Relaxed surfaces of AlNSi2C2 (Pmn21)

Miller indices refer to the conventional cell with roughly a = 3.1 Å, b = 18.5 Å, c = 4.4 Å. A slab's termination, or an adsorbate's site, needn't be the most stable one. Unless it was free, the lattice is the bulk crystal's, which may come from another functional.

A (010) slab with O added as an adsorbate (8 Al, 16 C, 8 N, 1 O and 16 Si atoms, net moment 1.9 μB), relaxed in r2SCAN with the first 36 atoms held:
49
Lattice="3.0828 4.3673 0 -3.0828 4.3673 0 0 0 30.9037" pbc="T T F"
N 0 1.039 5.727
N 0 5.406 5.727
Al -1.541 6.269 5.931
Al 1.541 6.269 5.931
Al 0 4.309 7.241
Al 0 8.676 7.241
N -1.541 3.197 7.297
N 1.541 3.197 7.297
C 0 1.155 8.833
Si -1.541 2.203 8.839
Si 1.541 2.203 8.839
C 0 5.522 8.833
C -1.541 3.342 10.34
C 1.541 3.342 10.34
Si 0 0.067 10.353
Si 0 4.434 10.353
C 0 1.153 11.899
Si -1.541 2.245 11.89
Si 1.541 2.245 11.89
C 0 5.521 11.899
Si 0 0.063 13.435
C -1.541 3.339 13.428
C 1.541 3.339 13.428
Si 0 4.43 13.435
C 0 1.155 14.976
Si -1.541 2.246 14.969
Si 1.541 2.246 14.969
C 0 5.522 14.976
Si 0 0.061 16.514
C -1.541 3.337 16.504
C 1.541 3.337 16.504
Si 0 4.428 16.514
C 0 1.159 18.064
Si -1.541 2.251 18.05
Si 1.541 2.251 18.05
C 0 5.526 18.064
C -1.541 3.377 19.519
Si -0.006 0.041 19.594
C 1.541 3.342 19.605
Si 0.006 4.408 19.594
N 0.021 1.063 21.014
N -0.021 5.43 21.014
Al 1.541 6.434 21.092
Al 1.541 2.204 21.44
N -1.541 3.135 22.523
Al -2.849 4.443 22.64
Al -0.234 4.443 22.64
N 1.541 3.796 22.673
O -1.542 5.604 23.167

A (010) slab with O added as an adsorbate (8 Al, 16 C, 8 N, 1 O and 16 Si atoms), relaxed in r2SCAN with the first 36 atoms held:
49
Lattice="3.0828 4.3673 0 -3.0828 4.3673 0 0 0 30.9037" pbc="T T F"
N 0 1.039 5.727
N 0 5.406 5.727
Al -1.541 6.269 5.931
Al 1.541 6.269 5.931
Al 0 4.309 7.241
Al 0 8.676 7.241
N -1.541 3.197 7.297
N 1.541 3.197 7.297
C 0 1.155 8.833
Si -1.541 2.203 8.839
Si 1.541 2.203 8.839
C 0 5.522 8.833
C -1.541 3.342 10.34
C 1.541 3.342 10.34
Si 0 0.067 10.353
Si 0 4.434 10.353
C 0 1.153 11.899
Si -1.541 2.245 11.89
Si 1.541 2.245 11.89
C 0 5.521 11.899
Si 0 0.063 13.435
C -1.541 3.339 13.428
C 1.541 3.339 13.428
Si 0 4.43 13.435
C 0 1.155 14.976
Si -1.541 2.246 14.969
Si 1.541 2.246 14.969
C 0 5.522 14.976
Si 0 0.061 16.514
C -1.541 3.337 16.504
C 1.541 3.337 16.504
Si 0 4.428 16.514
C 0 1.159 18.064
Si -1.541 2.251 18.05
Si 1.541 2.251 18.05
C 0 5.526 18.064
Si 0 0.022 19.569
C -1.542 3.341 19.576
C 1.541 3.343 19.564
Si -0.001 4.389 19.57
N -0.018 1.01 21.106
N 0.017 5.377 21.107
Al -1.542 6.462 21.082
Al 1.541 6.531 21.204
Al 0.004 4.156 22.552
Al -0.005 8.523 22.552
N 1.542 3.016 22.71
N -1.542 3.288 22.699
O 1.541 4.396 23.506

A (010) slab (8 Al, 16 C, 8 N and 16 Si atoms), relaxed in r2SCAN with the first 36 atoms held:
48
Lattice="3.0828 4.3673 0 -3.0828 4.3673 0 0 0 30.9037" pbc="T T F"
N 0 1.039 5.727
N 0 5.406 5.727
Al -1.541 6.269 5.931
Al 1.541 6.269 5.931
Al 0 4.309 7.241
Al 0 8.676 7.241
N -1.541 3.197 7.297
N 1.541 3.197 7.297
C 0 1.155 8.833
Si -1.541 2.203 8.839
Si 1.541 2.203 8.839
C 0 5.522 8.833
C -1.541 3.342 10.34
C 1.541 3.342 10.34
Si 0 0.067 10.353
Si 0 4.434 10.353
C 0 1.153 11.899
Si -1.541 2.245 11.89
Si 1.541 2.245 11.89
C 0 5.521 11.899
Si 0 0.063 13.435
C -1.541 3.339 13.428
C 1.541 3.339 13.428
Si 0 4.43 13.435
C 0 1.155 14.976
Si -1.541 2.246 14.969
Si 1.541 2.246 14.969
C 0 5.522 14.976
Si 0 0.061 16.514
C -1.541 3.337 16.504
C 1.541 3.337 16.504
Si 0 4.428 16.514
C 0 1.159 18.064
Si -1.541 2.251 18.05
Si 1.541 2.251 18.05
C 0 5.526 18.064
Si 0 0.019 19.565
C -1.541 3.338 19.571
C 1.541 3.338 19.572
Si 0 4.387 19.565
N 0 1.013 21.107
N 0 5.38 21.107
Al -1.541 6.492 21.162
Al 1.541 6.491 21.162
Al -0.001 4.084 22.472
Al 0 8.451 22.472
N -1.541 3.222 22.676
N 1.541 3.221 22.678

A (010) slab with S added as an adsorbate (8 Al, 16 C, 8 N, 1 S and 16 Si atoms), relaxed in r2SCAN with the first 36 atoms held:
49
Lattice="3.0828 4.3673 0 -3.0828 4.3673 0 0 0 30.9037" pbc="T T F"
N 0 1.039 5.727
N 0 5.406 5.727
Al -1.541 6.269 5.931
Al 1.541 6.269 5.931
Al 0 4.309 7.241
Al 0 8.676 7.241
N -1.541 3.197 7.297
N 1.541 3.197 7.297
C 0 1.155 8.833
Si -1.541 2.203 8.839
Si 1.541 2.203 8.839
C 0 5.522 8.833
C -1.541 3.342 10.34
C 1.541 3.342 10.34
Si 0 0.067 10.353
Si 0 4.434 10.353
C 0 1.153 11.899
Si -1.541 2.245 11.89
Si 1.541 2.245 11.89
C 0 5.521 11.899
Si 0 0.063 13.435
C -1.541 3.339 13.428
C 1.541 3.339 13.428
Si 0 4.43 13.435
C 0 1.155 14.976
Si -1.541 2.246 14.969
Si 1.541 2.246 14.969
C 0 5.522 14.976
Si 0 0.061 16.514
C -1.541 3.337 16.504
C 1.541 3.337 16.504
Si 0 4.428 16.514
C 0 1.159 18.064
Si -1.541 2.251 18.05
Si 1.541 2.251 18.05
C 0 5.526 18.064
Si -0.004 0.021 19.57
C -1.542 3.348 19.576
C 1.541 3.342 19.565
Si 0.003 4.389 19.571
N 0.008 1.009 21.094
N -0.009 5.378 21.094
Al 1.541 6.502 21.118
Al -1.543 6.51 21.156
Al 0.138 4.284 22.632
Al 2.944 4.281 22.631
N 1.54 3.163 22.678
N -1.542 3.257 22.748
S 1.541 6.114 23.812

A (010) slab with S added as an adsorbate (8 Al, 16 C, 8 N, 1 S and 16 Si atoms), relaxed in r2SCAN with the first 36 atoms held:
49
Lattice="3.0828 4.3673 0 -3.0828 4.3673 0 0 0 30.9037" pbc="T T F"
N 0 1.039 5.727
N 0 5.406 5.727
Al -1.541 6.269 5.931
Al 1.541 6.269 5.931
Al 0 4.309 7.241
Al 0 8.676 7.241
N -1.541 3.197 7.297
N 1.541 3.197 7.297
C 0 1.155 8.833
Si -1.541 2.203 8.839
Si 1.541 2.203 8.839
C 0 5.522 8.833
C -1.541 3.342 10.34
C 1.541 3.342 10.34
Si 0 0.067 10.353
Si 0 4.434 10.353
C 0 1.153 11.899
Si -1.541 2.245 11.89
Si 1.541 2.245 11.89
C 0 5.521 11.899
Si 0 0.063 13.435
C -1.541 3.339 13.428
C 1.541 3.339 13.428
Si 0 4.43 13.435
C 0 1.155 14.976
Si -1.541 2.246 14.969
Si 1.541 2.246 14.969
C 0 5.522 14.976
Si 0 0.061 16.514
C -1.541 3.337 16.504
C 1.541 3.337 16.504
Si 0 4.428 16.514
C 0 1.159 18.064
Si -1.541 2.251 18.05
Si 1.541 2.251 18.05
C 0 5.526 18.064
Si -0.006 0.02 19.568
C 1.541 3.334 19.578
C -1.542 3.351 19.561
Si 0.005 4.387 19.568
N -0.025 1.021 21.095
N 0.023 5.388 21.095
Al -1.542 6.435 21.105
Al 1.54 6.543 21.168
Al -0.026 4.194 22.545
Al 0.021 8.562 22.545
N 1.539 3.171 22.577
N -1.544 3.28 22.651
S 1.54 4.023 24.215

A (010) slab (8 Al, 16 C, 8 N and 16 Si atoms), relaxed in HSE06+D4 with the first 36 atoms held:
48
Lattice="3.0828 4.3673 0 -3.0828 4.3673 0 0 0 30.9037" pbc="T T F"
N 0 1.039 5.727
N 0 5.406 5.727
Al -1.541 6.269 5.931
Al 1.541 6.269 5.931
Al 0 4.309 7.241
Al 0 8.676 7.241
N -1.541 3.197 7.297
N 1.541 3.197 7.297
C 0 1.155 8.833
Si -1.541 2.203 8.839
Si 1.541 2.203 8.839
C 0 5.522 8.833
C -1.541 3.342 10.34
C 1.541 3.342 10.34
Si 0 0.067 10.353
Si 0 4.434 10.353
C 0 1.153 11.899
Si -1.541 2.245 11.89
Si 1.541 2.245 11.89
C 0 5.521 11.899
Si 0 0.063 13.435
C -1.541 3.339 13.428
C 1.541 3.339 13.428
Si 0 4.43 13.435
C 0 1.155 14.976
Si -1.541 2.246 14.969
Si 1.541 2.246 14.969
C 0 5.522 14.976
Si 0 0.061 16.514
C -1.541 3.337 16.504
C 1.541 3.337 16.504
Si 0 4.428 16.514
C 0 1.159 18.064
Si -1.541 2.251 18.05
Si 1.541 2.251 18.05
C 0 5.526 18.064
Si 0 0.017 19.547
Si 0 4.384 19.547
C -1.541 3.342 19.556
C 1.541 3.342 19.556
N 0 1.012 21.077
N 0 5.379 21.077
Al -1.541 6.484 21.129
Al 1.541 6.484 21.129
Al 0 4.073 22.421
Al 0 8.44 22.421
N -1.541 3.218 22.634
N 1.541 3.218 22.634

A (010) slab with O added as an adsorbate (8 Al, 16 C, 8 N, 1 O and 16 Si atoms, net moment 2 μB), relaxed in HSE06+D4 with the first 36 atoms held:
49
Lattice="3.0828 4.3673 0 -3.0828 4.3673 0 0 0 30.9037" pbc="T T F"
N 0 1.039 5.727
N 0 5.406 5.727
Al -1.541 6.269 5.931
Al 1.541 6.269 5.931
Al 0 4.309 7.241
Al 0 8.676 7.241
N -1.541 3.197 7.297
N 1.541 3.197 7.297
C 0 1.155 8.833
Si -1.541 2.203 8.839
Si 1.541 2.203 8.839
C 0 5.522 8.833
C -1.541 3.342 10.34
C 1.541 3.342 10.34
Si 0 0.067 10.353
Si 0 4.434 10.353
C 0 1.153 11.899
Si -1.541 2.245 11.89
Si 1.541 2.245 11.89
C 0 5.521 11.899
Si 0 0.063 13.435
C -1.541 3.339 13.428
C 1.541 3.339 13.428
Si 0 4.43 13.435
C 0 1.155 14.976
Si -1.541 2.246 14.969
Si 1.541 2.246 14.969
C 0 5.522 14.976
Si 0 0.061 16.514
C -1.541 3.337 16.504
C 1.541 3.337 16.504
Si 0 4.428 16.514
C 0 1.159 18.064
Si -1.541 2.251 18.05
Si 1.541 2.251 18.05
C 0 5.526 18.064
C -1.541 3.397 19.514
Si -0.015 0.038 19.561
C 1.541 3.347 19.597
Si 0.015 4.405 19.561
N 0.022 1.063 20.978
N -0.022 5.43 20.978
Al 1.541 6.4 21.026
Al 1.541 2.206 21.366
N -1.541 3.137 22.426
N 1.541 3.791 22.635
Al -2.851 4.451 22.573
Al -0.232 4.451 22.573
O -1.541 5.579 23.13
